Relaxed point defects in LiTaO2 (P63/mmc)

Each is one defect in a periodic cell, named by the atoms that it adds and removes. Nearby atoms may have rearranged, and its site needn't be the most stable one. Unless it was free, the lattice is the bulk crystal's, which may come from another functional.

O in place of one Li atom (Li23O49Ta24, charge -2, atomic moments summing to 0.7 μB), loosely relaxed in r2SCAN:
96
Lattice="8.6721 5.0069 0 0 10.0137 0 0 0 10.4801" pbc="T T T"
Li 1.385 2.392 0.033
Li 0.031 5.009 0.041
Li 2.904 5.003 0.04
Li 4.353 7.535 0.041
Li 2.763 10.017 0.033
Li 5.783 10.028 0.04
O 7.293 14.217 0.566
O 2.858 3.342 1.338
O 0.029 3.38 1.329
O 1.485 5.796 1.338
O 4.346 5.855 1.308
O 2.941 8.35 1.327
O 5.761 8.403 1.338
O 4.321 10.821 1.339
O 7.242 10.85 1.306
O 1.494 0.864 1.352
O 5.46 3.157 1.363
O 7.192 6.247 1.397
O 0.34 8.111 1.398
Ta 7.28 14.213 2.34
Ta 0.009 1.712 2.656
Ta 2.886 1.669 2.679
Ta 1.461 4.17 2.679
Ta 4.319 4.152 2.663
Ta 0.063 6.648 2.682
Ta 2.926 6.665 2.669
Ta 5.789 6.747 2.681
Ta 1.487 9.165 2.656
Ta 4.343 9.193 2.678
Ta 7.234 9.215 2.668
Ta 5.758 11.68 2.662
O 5.776 3.337 3.937
O 7.233 5.88 3.94
O 0.037 8.332 3.939
O 1.443 0.835 3.997
O 2.89 3.341 4.025
O 0.012 3.358 4.019
O 1.477 5.826 4.032
O 4.36 5.839 4.002
O 2.914 8.347 4.022
O 5.784 8.382 4.031
O 4.337 10.848 4.023
O 7.235 10.869 4.002
Li 4.332 2.502 5.232
Li 5.835 4.996 5.156
Li 8.649 4.996 5.156
Li 1.475 7.51 5.235
Li 7.241 7.535 5.234
Li 7.242 12.571 5.155
Li 1.448 2.503 5.253
Li 0.012 5.021 5.253
Li 2.911 5.009 5.252
Li 4.353 7.515 5.253
Li 2.89 10.017 5.252
Li 5.791 10.031 5.251
O 7.236 4.179 6.403
O 0.02 1.698 6.49
O 2.887 1.667 6.523
O 1.457 4.182 6.518
O 4.311 4.172 6.483
O 0.026 6.667 6.49
O 2.909 6.675 6.51
O 5.785 6.704 6.489
O 1.48 9.182 6.489
O 4.35 9.184 6.518
O 7.236 9.196 6.51
O 5.768 11.662 6.485
Ta 1.442 0.834 7.849
Ta 5.77 3.334 7.761
Ta 0.008 3.355 7.846
Ta 4.345 5.844 7.835
Ta 7.241 5.854 7.78
Ta 2.907 8.347 7.845
Ta 0.016 8.356 7.78
Ta 7.232 10.856 7.836
Ta 2.89 3.342 7.857
Ta 1.46 5.848 7.854
Ta 5.794 8.357 7.853
Ta 4.337 10.847 7.857
O 7.204 4.162 8.88
O 8.669 6.708 9.13
O 1.47 9.161 9.13
O 2.89 1.668 9.202
O 1.454 4.185 9.204
O 4.36 4.174 9.162
O 0.005 6.701 9.165
O 2.908 6.68 9.195
O 5.805 6.668 9.165
O 4.349 9.179 9.204
O 7.239 9.192 9.195
O 5.794 11.702 9.162
Li 5.833 5.087 10.433
Li 7.31 7.475 10.447
Li 1.459 7.599 10.445
Li 7.326 12.51 10.435
Li 4.319 2.494 10.473

O in place of one Ta atom (Li24O49Ta23, charge -1), relaxed in r2SCAN:
96
Lattice="8.6721 5.0069 0 0 10.0137 0 0 0 10.4801" pbc="T T T"
Li 1.384 2.493 0.108
Li 8.652 5.065 0.109
Li 7.411 7.405 0.337
O 0.164 3.675 1.186
O 7.016 5.532 1.186
O 2.82 3.264 1.319
O 4.305 5.795 1.288
O 1.479 5.951 1.296
O 2.94 8.339 1.294
O 5.797 8.336 1.251
O 0.029 8.443 1.319
O 1.579 10.771 1.284
O 4.366 10.809 1.293
O 7.252 10.897 1.286
O 5.705 13.267 1.296
Ta 4.271 4.115 2.616
Ta 7.099 4.159 2.617
Ta 1.394 4.292 2.618
Ta 5.833 6.571 2.621
Ta 2.932 6.689 2.616
Ta 0.015 6.762 2.616
Ta 4.42 9.132 2.617
Ta 1.547 9.213 2.615
Ta 7.343 9.187 2.621
Ta 2.913 11.579 2.616
Ta 5.794 11.638 2.616
O 7.603 7.294 2.652
O 2.822 3.264 3.913
O 4.305 5.795 3.945
O 1.482 5.954 3.937
O 2.938 8.339 3.938
O 0.03 8.442 3.913
O 1.578 10.772 3.948
O 4.365 10.81 3.938
O 7.252 10.897 3.946
O 5.703 13.262 3.935
O 5.785 8.343 3.991
O 0.175 3.69 4.059
O 7.009 5.514 4.059
Li 7.46 7.379 4.819
Li 1.396 2.497 5.132
Li 8.653 5.054 5.13
Li 2.873 5.006 5.248
Li 1.476 7.544 5.248
Li 4.434 7.499 5.241
Li 5.839 9.934 5.241
Li 2.903 10.007 5.248
Li 4.323 12.473 5.248
Li 7.219 12.533 5.248
Li 5.726 4.967 5.289
Li 0.007 5.076 5.289
O 0.01 1.663 6.507
O 1.468 4.179 6.535
O 4.335 4.156 6.515
O 0.014 6.685 6.515
O 2.902 6.672 6.517
O 5.777 6.658 6.538
O 1.461 9.171 6.521
O 4.351 9.17 6.519
O 7.24 9.191 6.538
O 2.906 11.673 6.521
O 5.79 11.675 6.517
O 7.232 14.164 6.535
Ta 0.006 3.337 7.857
Ta 2.893 3.329 7.859
Ta 1.457 5.841 7.859
Ta 4.341 5.834 7.86
Ta 7.23 5.837 7.857
Ta 0.009 8.346 7.859
Ta 2.904 8.339 7.858
Ta 5.8 8.333 7.858
Ta 1.453 10.844 7.857
Ta 4.347 10.838 7.859
Ta 7.235 10.847 7.86
Ta 5.787 13.342 7.859
O 0.009 1.664 9.207
O 1.466 4.177 9.183
O 4.335 4.156 9.204
O 0.014 6.685 9.204
O 2.902 6.673 9.201
O 5.782 6.661 9.182
O 1.462 9.172 9.194
O 4.352 9.17 9.198
O 7.241 9.186 9.182
O 2.905 11.672 9.194
O 5.79 11.675 9.201
O 7.233 14.166 9.183
Li 5.732 4.964 10.435
Li 0.013 5.071 10.434
Li 2.877 5.002 10.468
Li 1.474 7.545 10.467
Li 4.424 7.497 10.478
Li 5.837 9.945 10.477
Li 2.902 10.008 10.466
Li 4.321 12.475 10.467
Li 7.225 12.531 10.468

O in place of one Ta atom (Li24O49Ta23, charge -3, atomic moments summing to 1.4 μB), loosely relaxed in r2SCAN:
96
Lattice="8.6721 5.0069 0 0 10.0137 0 0 0 10.4801" pbc="T T T"
Li 2.834 5.005 0.033
Li 4.352 7.483 0.031
Li 1.397 7.597 0.029
Li 5.83 10.011 0.032
Li 8.669 10.008 0.033
Li 4.31 12.49 0.034
Li 7.266 12.602 0.03
Li 1.409 2.453 0.158
Li 7.255 7.459 0.159
Li 8.668 5.366 0.551
O 6.854 5.794 1.145
O 1.809 10.801 1.147
O 8.668 8.462 1.237
O 2.863 3.337 1.273
O 5.733 3.325 1.285
O 4.233 5.829 1.281
O 1.419 5.867 1.282
O 2.929 8.331 1.283
O 5.801 8.344 1.271
O 4.433 10.833 1.28
O 7.243 10.873 1.283
O 8.669 13.356 1.256
Ta 1.378 4.15 2.618
Ta 4.274 4.159 2.618
Ta 7.144 4.27 2.618
O 8.667 5.433 2.617
Ta 5.756 6.634 2.618
Ta 2.862 6.679 2.618
Ta 4.388 9.161 2.618
Ta 7.287 9.153 2.618
Ta 1.521 9.277 2.618
Ta 2.912 11.636 2.618
Ta 5.808 11.686 2.618
Ta 8.664 11.746 2.618
O 2.863 3.337 3.963
O 5.733 3.325 3.952
O 4.233 5.829 3.956
O 1.419 5.867 3.955
O 2.93 8.331 3.953
O 5.801 8.344 3.965
O 8.668 8.462 4
O 4.433 10.832 3.956
O 7.243 10.872 3.954
O 8.669 13.356 3.981
O 6.855 5.793 4.092
O 1.809 10.8 4.089
Li 8.669 5.361 4.691
Li 1.408 2.453 5.078
Li 7.256 7.457 5.077
Li 2.835 5.005 5.204
Li 4.352 7.483 5.205
Li 1.398 7.596 5.207
Li 5.83 10.011 5.205
Li 8.669 10.008 5.203
Li 4.31 12.491 5.203
Li 7.265 12.603 5.207
Li 5.703 4.971 5.262
Li 2.967 9.979 5.258
O 2.903 1.675 6.541
O 1.442 4.184 6.529
O 4.32 4.171 6.517
O 7.199 4.16 6.547
O 2.885 6.678 6.519
O 5.76 6.681 6.542
O 8.669 6.678 6.521
O 1.463 9.167 6.546
O 4.343 9.178 6.519
O 7.222 9.193 6.529
O 5.778 11.684 6.519
O 8.668 11.692 6.52
Ta 2.88 3.339 7.858
Ta 5.772 3.335 7.858
Ta 4.321 5.844 7.858
Ta 7.222 5.839 7.858
Ta 1.438 5.851 7.858
Ta 2.886 8.343 7.858
Ta 5.784 8.345 7.858
Ta 8.664 8.344 7.858
Ta 1.44 10.843 7.858
Ta 4.338 10.853 7.858
Ta 7.223 10.858 7.858
Ta 8.666 13.368 7.858
O 2.903 1.675 9.175
O 1.442 4.184 9.187
O 4.32 4.171 9.199
O 7.199 4.16 9.17
O 2.885 6.677 9.198
O 5.76 6.681 9.175
O 8.669 6.678 9.196
O 1.463 9.167 9.17
O 4.344 9.178 9.198
O 7.222 9.193 9.188
O 5.779 11.684 9.197
O 8.668 11.692 9.196
Li 5.703 4.97 10.455
Li 2.966 9.978 10.458

O in place of one Ta atom (Li24O49Ta23, charge -5), loosely relaxed in r2SCAN:
96
Lattice="8.6721 5.0069 0 0 10.0137 0 0 0 10.4801" pbc="T T T"
Li 5.663 4.98 0.008
Li 3.001 9.985 0.012
Li 2.814 5.003 0.066
Li 4.362 7.477 0.068
Li 1.404 7.587 0.06
Li 5.847 10.009 0.068
Li 8.666 10.008 0.073
Li 4.296 12.484 0.067
Li 7.258 12.594 0.06
Li 1.37 2.433 0.261
Li 7.292 7.44 0.257
Li 8.668 5.328 0.567
O 6.87 5.777 1.119
O 1.793 10.782 1.122
O 2.902 3.361 1.239
O 4.225 5.83 1.244
O 1.419 5.885 1.248
O -0.001 8.343 1.247
O 5.763 8.368 1.24
O 8.668 8.441 1.194
O 4.44 10.836 1.242
O 5.737 3.324 1.276
O 2.926 8.329 1.273
O 7.245 10.894 1.251
Ta 2.887 1.68 2.618
Ta 1.391 4.102 2.618
Ta 4.286 4.174 2.618
Ta 7.146 4.271 2.618
O 8.669 5.427 2.616
Ta 2.866 6.667 2.618
Ta 5.784 6.688 2.618
Ta 7.278 9.108 2.618
Ta 4.377 9.18 2.618
Ta 1.522 9.277 2.618
Ta 5.801 11.674 2.618
Ta 8.67 11.719 2.618
O 5.737 3.324 3.961
O 2.901 3.361 3.998
O 4.225 5.83 3.993
O 1.419 5.884 3.989
O -0.001 8.344 3.99
O 2.926 8.329 3.963
O 5.762 8.368 3.997
O 8.668 8.441 4.043
O 4.439 10.836 3.995
O 7.245 10.894 3.986
O 6.872 5.776 4.116
O 1.792 10.781 4.114
Li 8.671 5.321 4.678
Li 1.369 2.434 4.974
Li 7.293 7.438 4.978
Li 2.814 5.002 5.17
Li 5.664 4.981 5.228
Li 4.362 7.478 5.169
Li 1.405 7.585 5.177
Li 3.002 9.986 5.224
Li 5.847 10.009 5.169
Li 8.666 10.008 5.163
Li 4.297 12.484 5.17
Li 7.257 12.594 5.176
O 1.442 4.192 6.539
O 4.322 4.176 6.524
O 2.885 6.683 6.526
O 5.755 6.684 6.547
O 8.668 6.679 6.53
O 4.342 9.182 6.525
O 7.222 9.199 6.537
O 2.908 11.691 6.548
O 5.779 11.69 6.526
O 8.668 11.698 6.527
O 7.199 4.162 6.552
O 1.463 9.17 6.552
Ta 1.439 0.838 7.859
Ta 2.882 3.342 7.858
Ta 5.771 3.339 7.858
Ta 4.324 5.849 7.858
Ta 7.221 5.847 7.858
Ta 1.438 5.855 7.858
Ta 2.888 8.347 7.858
Ta 5.783 8.349 7.858
Ta 8.665 8.345 7.858
Ta 4.338 10.857 7.858
Ta 7.223 10.861 7.858
Ta 8.666 13.367 7.858
O 1.443 4.192 9.177
O 4.322 4.175 9.192
O 7.199 4.162 9.164
O 2.886 6.682 9.19
O 5.755 6.684 9.169
O 8.668 6.68 9.187
O 1.464 9.169 9.164
O 4.343 9.182 9.192
O 7.223 9.199 9.179
O 2.909 11.691 9.168
O 5.78 11.689 9.19
O 8.668 11.697 9.189

O in place of one Ta atom (Li24O49Ta23, charge -2, atomic moments summing to 0.7 μB), loosely relaxed in r2SCAN:
96
Lattice="8.6721 5.0069 0 0 10.0137 0 0 0 10.4801" pbc="T T T"
Li 2.84 5.006 0.008
Li 4.349 7.49 0.011
Li 1.399 7.598 0.01
Li 5.827 10.01 0.012
Li 8.671 10.015 0.01
Li 4.316 12.492 0.012
Li 7.265 12.602 0.009
Li 1.421 2.456 0.127
Li 7.241 7.462 0.113
Li 8.663 5.356 0.522
O 6.836 5.811 1.173
O 1.809 10.8 1.155
O 2.854 3.335 1.273
O 5.734 3.327 1.284
O 4.225 5.827 1.296
O 1.423 5.866 1.281
O 2.938 8.336 1.286
O 5.853 8.316 1.31
O 8.638 8.469 1.273
O 4.435 10.821 1.285
O 7.24 10.881 1.294
O 8.665 13.354 1.253
Ta 4.266 4.141 2.618
Ta 1.39 4.164 2.618
Ta 7.157 4.255 2.618
O 8.663 5.437 2.617
Ta 5.705 6.586 2.618
Ta 0.004 6.745 2.618
Ta 2.845 6.692 2.618
Ta 4.401 9.155 2.618
Ta 7.31 9.221 2.618
Ta 1.513 9.275 2.618
Ta 2.92 11.635 2.618
Ta 5.795 11.695 2.618
O 4.225 5.827 3.941
O 5.853 8.316 3.926
O 7.24 10.881 3.943
O 2.854 3.335 3.963
O 5.734 3.326 3.952
O 1.423 5.866 3.955
O 2.939 8.336 3.95
O 8.638 8.469 3.963
O 4.435 10.821 3.951
O 8.665 13.354 3.984
O 6.837 5.811 4.063
O 1.809 10.799 4.082
Li 8.664 5.351 4.719
Li 1.42 2.456 5.109
Li 7.241 7.461 5.122
Li 2.839 5.006 5.228
Li 4.348 7.49 5.226
Li 1.4 7.597 5.227
Li 5.827 10.01 5.225
Li 8.67 10.015 5.227
Li 4.316 12.492 5.225
Li 7.265 12.602 5.228
Li 5.712 4.97 5.276
Li 2.958 9.979 5.274
O 1.441 4.179 6.524
O 4.319 4.171 6.516
O 7.203 4.164 6.542
O 2.886 6.676 6.517
O 5.763 6.681 6.534
O 8.668 6.678 6.511
O 1.463 9.169 6.545
O 4.349 9.176 6.515
O 7.224 9.189 6.522
O 2.902 11.687 6.538
O 5.78 11.684 6.517
O 8.668 11.691 6.52
Ta 2.879 3.336 7.858
Ta 5.769 3.337 7.858
Ta 1.438 5.849 7.858
Ta 4.324 5.844 7.858
Ta 7.221 5.839 7.858
Ta 2.891 8.344 7.858
Ta 5.783 8.344 7.858
Ta 8.665 8.344 7.858
Ta 1.44 10.844 7.859
Ta 4.336 10.85 7.858
Ta 7.222 10.856 7.858
Ta 8.667 13.366 7.858
O 1.441 4.179 9.193
O 4.319 4.171 9.2
O 7.202 4.163 9.174
O 2.886 6.676 9.2
O 5.763 6.68 9.182
O 8.668 6.678 9.206
O 1.463 9.168 9.172
O 4.349 9.175 9.201
O 7.224 9.189 9.194
O 2.902 11.688 9.179
O 5.78 11.684 9.199
O 8.668 11.691 9.196
Li 5.712 4.969 10.441
Li 2.957 9.978 10.442

O in place of one Ta atom (Li24O49Ta23, charge -4, atomic moments summing to 0.7 μB), loosely relaxed in r2SCAN:
96
Lattice="8.6721 5.0069 0 0 10.0137 0 0 0 10.4801" pbc="T T T"
Li 1.4 7.594 0.047
Li 7.265 12.597 0.047
Li 2.833 5.008 0.052
Li 4.356 7.484 0.055
Li 5.838 10.009 0.052
Li 8.668 10.006 0.06
Li 4.309 12.487 0.055
Li 1.402 2.452 0.206
Li 7.258 7.455 0.193
Li 8.663 5.376 0.578
O 6.854 5.791 1.14
O 1.796 10.789 1.135
O 2.898 3.359 1.248
O 8.653 8.441 1.24
O 5.742 3.324 1.28
O 4.231 5.837 1.268
O 1.423 5.877 1.257
O 2.927 8.333 1.279
O 5.787 8.353 1.264
O 4.438 10.832 1.257
O 7.242 10.885 1.266
O 8.668 13.347 1.256
Ta 2.896 1.675 2.618
Ta 1.401 4.121 2.618
Ta 4.288 4.165 2.618
Ta 7.153 4.262 2.619
O 8.663 5.436 2.618
Ta 0 6.712 2.618
Ta 2.853 6.676 2.618
Ta 5.742 6.655 2.618
Ta 4.374 9.178 2.618
Ta 7.288 9.16 2.618
Ta 1.518 9.278 2.618
Ta 5.794 11.679 2.618
O 5.741 3.324 3.957
O 2.898 3.36 3.989
O 4.231 5.837 3.969
O 1.423 5.877 3.979
O 2.927 8.333 3.957
O 5.787 8.353 3.972
O 8.653 8.441 3.996
O 4.437 10.832 3.979
O 7.242 10.884 3.97
O 8.668 13.347 3.981
O 6.855 5.791 4.096
O 1.796 10.789 4.101
Li 8.664 5.372 4.662
Li 1.402 2.452 5.03
Li 7.259 7.454 5.043
Li 2.832 5.008 5.184
Li 5.688 4.97 5.241
Li 4.356 7.484 5.181
Li 1.401 7.593 5.19
Li 2.979 9.979 5.238
Li 5.839 10.009 5.184
Li 8.668 10.006 5.176
Li 4.31 12.487 5.181
Li 7.265 12.597 5.188
O 1.442 4.18 6.526
O 4.321 4.171 6.518
O 7.202 4.159 6.544
O 2.887 6.678 6.518
O 5.761 6.68 6.536
O 8.668 6.677 6.516
O 1.462 9.166 6.546
O 4.345 9.177 6.518
O 7.224 9.187 6.526
O 2.902 11.688 6.538
O 5.779 11.684 6.52
O 8.669 11.69 6.523
Ta 1.439 0.832 7.859
Ta 2.881 3.336 7.858
Ta 5.771 3.34 7.858
Ta 1.439 5.843 7.858
Ta 4.324 5.846 7.858
Ta 7.219 5.839 7.858
Ta 2.891 8.346 7.858
Ta 5.778 8.342 7.859
Ta 8.668 8.344 7.858
Ta 4.333 10.85 7.859
Ta 7.221 10.851 7.858
Ta 8.665 13.362 7.859
O 1.442 4.18 9.19
O 4.321 4.171 9.198
O 7.202 4.159 9.172
O 2.887 6.678 9.198
O 5.761 6.68 9.18
O 8.668 6.677 9.201
O 1.463 9.165 9.17
O 4.345 9.176 9.199
O 7.224 9.187 9.19
O 2.902 11.688 9.178
O 5.779 11.683 9.196
O 8.669 11.69 9.193
Li 5.688 4.969 10.475
Li 2.978 9.979 10.477

One Li vacancy (Li45O92Ta46, charge -1), relaxed in r2SCAN:
183
Lattice="10.1175 7.5103 0 -1.4454 7.5103 10.4801 7.2268 -2.5034 10.4801" pbc="T T T"
O 1.479 0.855 1.322
O 5.783 3.338 1.281
O 7.23 5.844 1.281
Ta 0.001 1.663 2.614
Ta 2.895 1.672 2.633
Ta 4.338 4.174 2.62
Ta 7.229 4.174 2.62
Ta 8.679 6.682 2.614
Ta 11.558 6.682 2.614
O 1.446 0.835 3.961
O 4.344 0.833 3.964
O 2.895 3.345 3.964
O 5.784 3.34 3.96
O 4.337 5.842 3.959
O 7.229 5.843 3.957
O 10.119 5.842 3.961
O 8.673 8.346 3.962
Li 2.891 -0.002 5.239
Li 1.443 2.502 5.237
Li 4.337 2.504 5.24
Li 7.226 2.505 5.238
Li 2.892 5.007 5.238
Li 5.784 5.009 5.237
Li 8.673 5.011 5.237
Li 11.564 5.01 5.237
Li 4.336 7.51 5.24
Li 7.23 7.51 5.237
Li 10.119 7.511 5.236
Li 8.675 10.015 5.239
O 4.336 -0.836 6.522
O 2.89 1.667 6.52
O 5.777 1.675 6.514
O 8.676 1.675 6.515
O 1.448 4.165 6.514
O 4.339 4.174 6.518
O 7.228 4.179 6.52
O 10.117 4.177 6.52
O 2.899 6.677 6.514
O 5.785 6.678 6.52
O 8.673 6.679 6.522
O 11.562 6.677 6.522
O 7.228 9.179 6.522
O 10.118 9.178 6.522
O 8.672 11.683 6.522
Ta 7.226 0.839 7.846
Ta 1.45 5.838 7.846
Ta 4.337 0.833 7.859
Ta 2.892 3.336 7.858
Ta 5.781 3.34 7.858
Ta 8.673 3.341 7.858
Ta 11.561 3.337 7.858
Ta 4.338 5.842 7.858
Ta 7.228 5.844 7.861
Ta 10.117 5.843 7.862
Ta 13.011 5.84 7.86
Ta 2.888 8.343 7.859
Ta 5.781 8.346 7.861
Ta 8.674 8.346 7.862
Ta 11.564 8.345 7.862
Ta 7.226 10.851 7.86
Ta 10.118 10.851 7.86
O 7.226 -0.796 9.156
O 5.782 1.672 9.191
O 8.671 1.672 9.191
O 1.448 4.172 9.192
O 4.336 4.173 9.197
O 7.227 4.175 9.197
O 10.118 4.174 9.2
O 13.007 4.171 9.193
O 0.033 6.655 9.157
O 2.892 6.674 9.191
O 5.782 6.677 9.2
O 8.672 6.678 9.201
O 11.564 6.676 9.201
O 14.456 6.675 9.199
O 4.336 9.179 9.2
O 7.228 9.18 9.2
O 10.118 9.18 9.201
O 13.009 9.179 9.2
O 5.779 11.681 9.193
O 8.672 11.685 9.199
Li 5.834 -0.094 10.479
Li 8.616 -0.091 10.478
Li 4.341 2.491 10.479
Li 7.226 2.487 10.475
Li 10.113 2.491 10.479
Li 13.02 2.509 10.477
Li 2.877 5.013 10.476
Li 5.778 5.005 10.478
Li 8.674 5.004 10.479
Li 11.579 5.005 10.48
Li 14.562 5.003 10.48
Li 1.337 7.513 10.479
Li 4.32 7.512 10.479
Li 7.225 7.513 10.481
Li 10.121 7.512 10.482
Li 13.022 7.504 10.484
Li 2.878 10.008 10.482
Li 5.786 10.026 10.481
Li 8.673 10.03 10.484
Li 11.558 10.026 10.481
Li 7.283 12.609 10.481
Li 10.066 12.611 10.481
O 7.227 0.832 11.76
O 10.12 0.836 11.767
O 2.89 3.338 11.759
O 5.781 3.337 11.758
O 8.671 3.336 11.759
O 11.563 3.338 11.76
O 1.443 5.842 11.76
O 4.335 5.841 11.759
O 7.226 5.839 11.759
O 10.117 5.84 11.76
O 13.007 5.843 11.769
O 15.866 5.862 11.803
O 2.892 8.347 11.767
O 5.781 8.343 11.76
O 8.672 8.342 11.762
O 11.563 8.344 11.763
O 14.451 8.345 11.768
O 7.228 10.845 11.769
O 10.117 10.845 11.769
O 8.673 13.313 11.804
Ta 5.781 1.666 13.1
Ta 8.673 1.666 13.1
Ta 4.335 4.172 13.098
Ta 7.225 4.171 13.097
Ta 10.118 4.171 13.099
Ta 13.011 4.174 13.101
Ta 2.888 6.677 13.1
Ta 5.782 6.674 13.098
Ta 8.671 6.674 13.099
Ta 11.561 6.675 13.102
Ta 14.449 6.679 13.114
Ta 4.338 9.18 13.101
Ta 7.226 9.177 13.102
Ta 10.118 9.177 13.102
Ta 13.007 9.181 13.102
Ta 8.673 11.678 13.114
Ta 11.562 11.684 13.101
O 7.227 0.834 14.437
O 5.781 3.339 14.437
O 8.671 3.338 14.438
O 4.337 5.84 14.437
O 7.226 5.838 14.437
O 10.113 5.839 14.439
O 13 5.84 14.446
O 5.782 8.34 14.44
O 8.671 8.339 14.44
O 11.56 8.344 14.441
O 14.451 8.352 14.445
O 7.223 10.842 14.445
O 10.122 10.842 14.445
O 13.009 10.85 14.44
O 11.563 13.353 14.438
Li 7.224 2.502 15.721
Li 5.78 5.005 15.724
Li 8.669 5.007 15.723
Li 4.335 7.507 15.722
Li 7.226 7.506 15.723
Li 10.115 7.508 15.722
Li 13.007 7.51 15.722
Li 8.672 10.012 15.721
Li 11.562 10.013 15.719
Li 14.456 10.015 15.722
Li 13.008 12.519 15.721
O 7.226 4.171 16.998
O 5.78 6.675 16.999
O 8.67 6.674 17.002
O 11.562 6.675 17.001
O 10.115 9.177 17
O 13.004 9.172 16.995
O 11.555 11.684 16.996
O 14.453 11.682 16.998
Ta 4.341 5.836 18.346
Ta 7.22 5.835 18.346
Ta 8.67 8.343 18.339
Ta 11.561 8.343 18.339
Ta 13.004 10.844 18.327
Ta 15.898 10.854 18.346
O 14.42 11.662 19.638
O 8.669 6.673 19.678
O 10.116 9.179 19.679
